Relaxed crystal structures

BaSrRuH6 (F-43m), relaxed in r2SCAN:
{"group": "F-43m", "cell": {"a": 7.831}, "sites": [["Ba", "4c", 0.25, 0.25, 0.25], ["Sr", "4d", 0.75, 0.75, 0.75], ["Ru", "4a", 0, 0, 0], ["H", "24f", 0.22, 0, 0]]}

Ba3RuOH6 (P4/mbm), relaxed in r2SCAN:
{"group": "P4/mbm", "cell": {"a": 7.666, "c": 5.397}, "sites": [["Ba", "2a", 0, 0, 0], ["Ba", "4h", 0.2985, 0.7985, 0.5], ["Ru", "2d", 0, 0.5, 0], ["O", "2b", 0, 0, 0.5], ["H", "4g", 0.1661, 0.6661, 0], ["H", "8k", 0.919, 0.419, 0.2773]]}

Ba3RuOH6 (P4/mbm), relaxed in r2SCAN:
{"group": "P4/mbm", "cell": {"a": 7.611, "c": 5.524}, "sites": [["Ba", "2a", 0, 0, 0], ["Ba", "4h", 0.1851, 0.6851, 0.5], ["Ru", "2d", 0, 0.5, 0], ["O", "2b", 0, 0, 0.5], ["H", "4g", 0.1591, 0.6591, 0], ["H", "8k", 0.3878, 0.8878, 0.2217]]}

Ba4RuH10 (Cmmm), relaxed in r2SCAN:
{"group": "Cmmm", "cell": {"a": 5.824, "b": 14.201, "c": 6.019}, "sites": [["Ba", "4i", 0, 0.3531, 0], ["Ba", "4j", 0, 0.1343, 0.5], ["Ru", "2a", 0, 0, 0], ["H", "4i", 0, 0.1221, 0], ["H", "8o", 0.2135, 0, 0.2039], ["H", "8m", 0.25, 0.25, 0.2749]]}

Ba6Ru2NH12F (P4/mnc), relaxed in r2SCAN:
{"group": "P4/mnc", "cell": {"a": 7.682, "c": 11.12}, "sites": [["Ba", "4e", 0, 0, 0.2388], ["Ba", "8h", 0.1763, 0.6898, 0], ["Ru", "4d", 0, 0.5, 0.25], ["N", "2a", 0, 0, 0], ["F", "2b", 0, 0, 0.5], ["H", "8g", 0.1579, 0.6579, 0.25], ["H", "16i", 0.3872, 0.8896, 0.3606]]}

KBa5Ru2H12OF (P4/m), relaxed in r2SCAN:
{"group": "P4/m", "cell": {"a": 7.718, "c": 5.407}, "sites": [["Ba", "1a", 0, 0, 0], ["K", "1c", 0.5, 0.5, 0], ["Ba", "4k", 0.182, 0.6869, 0.5], ["Ru", "2e", 0, 0.5, 0], ["O", "1b", 0, 0, 0.5], ["F", "1d", 0.5, 0.5, 0.5], ["H", "4j", 0.1548, 0.6594, 0], ["H", "8l", 0.3906, 0.8891, 0.2285]]}

KBa5Ru2H13O (P4/m), relaxed in r2SCAN:
{"group": "P4/m", "cell": {"a": 7.757, "c": 5.414}, "sites": [["Ba", "1a", 0, 0, 0], ["K", "1c", 0.5, 0.5, 0], ["Ba", "4k", 0.1785, 0.6879, 0.5], ["Ru", "2e", 0, 0.5, 0], ["O", "1b", 0, 0, 0.5], ["H", "1d", 0.5, 0.5, 0.5], ["H", "4j", 0.1511, 0.6615, 0], ["H", "8l", 0.3929, 0.8873, 0.2284]]}

KBa11Ru4H24O3F (P4/m), relaxed in r2SCAN:
{"group": "P4/m", "cell": {"a": 10.843, "c": 5.466}, "sites": [["K", "1a", 0, 0, 0], ["Ba", "1c", 0.5, 0.5, 0], ["Ba", "2e", 0, 0.5, 0], ["Ba", "4k", 0.4329, 0.2526, 0.5], ["Ba", "4k", 0.0633, 0.2552, 0.5], ["Ru", "4j", 0.2491, 0.2535, 0], ["F", "1b", 0, 0, 0.5], ["O", "1d", 0.5, 0.5, 0.5], ["O", "2f", 0, 0.5, 0.5], ["H", "4j", 0.4074, 0.2517, 0], ["H", "4j", 0.0914, 0.2532, 0], ["H", "8l", 0.2482, 0.3643, 0.225], ["H", "8l", 0.2481, 0.1423, 0.2257]]}

Ba2SrRuH6O (P4/mbm), relaxed in r2SCANh:
{"group": "P4/mbm", "cell": {"a": 7.517, "c": 5.422}, "sites": [["Sr", "2a", 0, 0, 0], ["Ba", "4h", 0.1863, 0.6863, 0.5], ["Ru", "2d", 0, 0.5, 0], ["O", "2b", 0, 0, 0.5], ["H", "4g", 0.1612, 0.6612, 0], ["H", "8k", 0.3873, 0.8873, 0.2236]]}

CsBa5Ru2H12OF (P4/m), relaxed in r2SCAN:
{"group": "P4/m", "cell": {"a": 7.792, "c": 5.474}, "sites": [["Ba", "1a", 0, 0, 0], ["Cs", "1c", 0.5, 0.5, 0], ["Ba", "4k", 0.1789, 0.6875, 0.5], ["Ru", "2e", 0, 0.5, 0], ["O", "1b", 0, 0, 0.5], ["F", "1d", 0.5, 0.5, 0.5], ["H", "4j", 0.1416, 0.6687, 0], ["H", "8l", 0.3967, 0.8853, 0.2281]]}

KBa11Ru3OsH24O3F (Pm), relaxed in r2SCAN:
{"group": "Pm", "cell": {"a": 10.849, "b": 5.455, "c": 10.885, "beta": 89.97}, "sites": [["K", "1a", 0.0004, 0, -0.0172], ["Ba", "1a", 0.4992, 0, 0.521], ["Ba", "1a", -0.0031, 0, 0.4835], ["Ba", "1a", 0.4991, 0, 0.0195], ["Ba", "1b", 0.4341, 0.5, 0.2629], ["Ba", "1b", 0.7431, 0.5, 0.4337], ["Ba", "1b", 0.5673, 0.5, 0.7576], ["Ba", "1b", 0.2484, 0.5, 0.5668], ["Ba", "1b", 0.0628, 0.5, 0.2475], ["Ba", "1b", 0.7484, 0.5, 0.0625], ["Ba", "1b", 0.9374, 0.5, 0.7371], ["Ba", "1b", 0.2589, 0.5, 0.9367], ["Os", "1a", 0.2488, 0, 0.2537], ["Ru", "1a", 0.7464, 0, 0.2488], ["Ru", "1a", 0.751, 0, 0.7463], ["Ru", "1a", 0.254, 0, 0.7509], ["F", "1b", 0.0031, 0.5, -0.0027], ["O", "1b", 0.4964, 0.5, 0.5034], ["O", "1b", -0.0036, 0.5, 0.496], ["O", "1b", 0.5032, 0.5, 0.0021], ["H", "1a", 0.4068, 0, 0.2698], ["H", "1a", 0.7397, 0, 0.4065], ["H", "1a", 0.5938, 0, 0.7667], ["H", "1a", 0.2427, 0, 0.5936], ["H", "1a", 0.0915, 0, 0.2358], ["H", "1a", 0.7546, 0, 0.0918], ["H", "1a", 0.9079, 0, 0.7294], ["H", "1a", 0.2625, 0, 0.9079], ["H", "2c", 0.2367, 0.2238, 0.3646], ["H", "2c", 0.6359, 0.2252, 0.2411], ["H", "2c", 0.74, 0.2251, 0.6363], ["H", "2c", 0.3643, 0.226, 0.7441], ["H", "2c", 0.2594, 0.2242, 0.1422], ["H", "2c", 0.8575, 0.2257, 0.2544], ["H", "2c", 0.7635, 0.2259, 0.8566], ["H", "2c", 0.1433, 0.2265, 0.7589]]}

KBa11Ru4H24O3F (Pm), relaxed in r2SCAN:
{"group": "Pm", "cell": {"a": 10.847, "b": 5.455, "c": 10.877, "beta": 90}, "sites": [["K", "1a", -0.0007, 0, -0.0172], ["Ba", "1a", 0.5009, 0, 0.5212], ["Ba", "1a", -0.0016, 0, 0.4828], ["Ba", "1a", 0.4976, 0, 0.0206], ["Ba", "1b", 0.4335, 0.5, 0.2635], ["Ba", "1b", 0.7437, 0.5, 0.4336], ["Ba", "1b", 0.5673, 0.5, 0.7583], ["Ba", "1b", 0.2489, 0.5, 0.5669], ["Ba", "1b", 0.0633, 0.5, 0.2471], ["Ba", "1b", 0.748, 0.5, 0.0625], ["Ba", "1b", 0.9375, 0.5, 0.7366], ["Ba", "1b", 0.2585, 0.5, 0.9367], ["Ru", "1a", 0.2487, 0, 0.2537], ["Ru", "1a", 0.7464, 0, 0.2488], ["Ru", "1a", 0.751, 0, 0.7463], ["Ru", "1a", 0.254, 0, 0.7509], ["F", "1b", 0.0031, 0.5, -0.0028], ["O", "1b", 0.4963, 0.5, 0.5034], ["O", "1b", -0.0038, 0.5, 0.4952], ["O", "1b", 0.5033, 0.5, 0.0027], ["H", "1a", 0.4063, 0, 0.2707], ["H", "1a", 0.7411, 0, 0.4067], ["H", "1a", 0.594, 0, 0.7677], ["H", "1a", 0.2441, 0, 0.5932], ["H", "1a", 0.0919, 0, 0.2358], ["H", "1a", 0.7534, 0, 0.0917], ["H", "1a", 0.9078, 0, 0.7283], ["H", "1a", 0.2612, 0, 0.9081], ["H", "2c", 0.2359, 0.2246, 0.3638], ["H", "2c", 0.6358, 0.2253, 0.2418], ["H", "2c", 0.7391, 0.2252, 0.6363], ["H", "2c", 0.3645, 0.2257, 0.7449], ["H", "2c", 0.26, 0.2255, 0.143], ["H", "2c", 0.8576, 0.2259, 0.2537], ["H", "2c", 0.7645, 0.2259, 0.8565], ["H", "2c", 0.1432, 0.2264, 0.7581]]}

KBa11Ru3OsH24O3F (Pm), relaxed in r2SCAN:
{"group": "Pm", "cell": {"a": 10.758, "b": 5.52, "c": 10.784, "beta": 90.16}, "sites": [["Ba", "1a", 0.0004, 0, -0.0172], ["Ba", "1a", 0.5142, 0, 0.5453], ["Ba", "1a", 0.0104, 0, 0.5177], ["Ba", "1a", 0.5068, 0, 0.0416], ["Ba", "1b", 0.4472, 0.5, 0.2903], ["Ba", "1b", 0.7645, 0.5, 0.4581], ["Ba", "1b", 0.5846, 0.5, 0.7786], ["Ba", "1b", 0.2553, 0.5, 0.594], ["Ba", "1b", 0.0771, 0.5, 0.2738], ["Ba", "1b", 0.7529, 0.5, 0.0849], ["K", "1b", 0.9464, 0.5, 0.7521], ["Ba", "1b", 0.274, 0.5, 0.9612], ["Os", "1a", 0.2632, 0, 0.276], ["Ru", "1a", 0.761, 0, 0.2679], ["Ru", "1a", 0.7633, 0, 0.7718], ["Ru", "1a", 0.2603, 0, 0.7806], ["F", "1b", 0.0133, 0.5, 0.0196], ["O", "1b", 0.508, 0.5, 0.5309], ["O", "1b", 0.0144, 0.5, 0.5033], ["O", "1b", 0.5134, 0.5, 0.0268], ["H", "1a", 0.422, 0, 0.2948], ["H", "1a", 0.7593, 0, 0.4271], ["H", "1a", 0.6048, 0, 0.7944], ["H", "1a", 0.2551, 0, 0.6216], ["H", "1a", 0.1042, 0, 0.2568], ["H", "1a", 0.7631, 0, 0.1091], ["H", "1a", 0.9194, 0, 0.7493], ["H", "1a", 0.2645, 0, 0.939], ["H", "2c", 0.2519, 0.2191, 0.3892], ["H", "2c", 0.6492, 0.223, 0.2667], ["H", "2c", 0.7484, 0.2164, 0.6585], ["H", "2c", 0.3736, 0.2216, 0.7747], ["H", "2c", 0.2749, 0.2231, 0.1644], ["H", "2c", 0.872, 0.2242, 0.2689], ["H", "2c", 0.7837, 0.2239, 0.8823], ["H", "2c", 0.147, 0.2205, 0.786]]}
